Relaxed crystal structures

Ti5Al3N (P63/mcm), relaxed in r2SCAN:
{"group": "P6_3/mcm", "cell": {"a": 7.67, "c": 5.287}, "sites": [["Ti", "4d", "1/3", "2/3", 0], ["Ti", "6g", 0.2184, 0, 0.25], ["Al", "6g", 0.5932, 0, 0.25], ["N", "2b", 0, 0, 0]]}

TiAl (Pmma), relaxed in r2SCAN:
{"group": "Pmma", "cell": {"a": 4.572, "b": 2.889, "c": 4.905}, "sites": [["Ti", "2e", 0.25, 0, 0.3376], ["Al", "2f", 0.25, 0.5, 0.8397]]}

Ti10Al9 (I4/mmm), relaxed in r2SCAN:
{"group": "I4/mmm", "cell": {"a": 2.806, "c": 78.03}, "sites": [["Al", "2a", 0, 0, 0], ["Al", "4e", 0, 0, 0.0521], ["Al", "4e", 0, 0, 0.1043], ["Al", "4e", 0, 0, 0.1564], ["Al", "4e", 0, 0, 0.2087], ["Ti", "4e", 0, 0, 0.474], ["Ti", "4e", 0, 0, 0.4218], ["Ti", "4e", 0, 0, 0.3696], ["Ti", "4e", 0, 0, 0.3176], ["Ti", "4e", 0, 0, 0.2644]]}
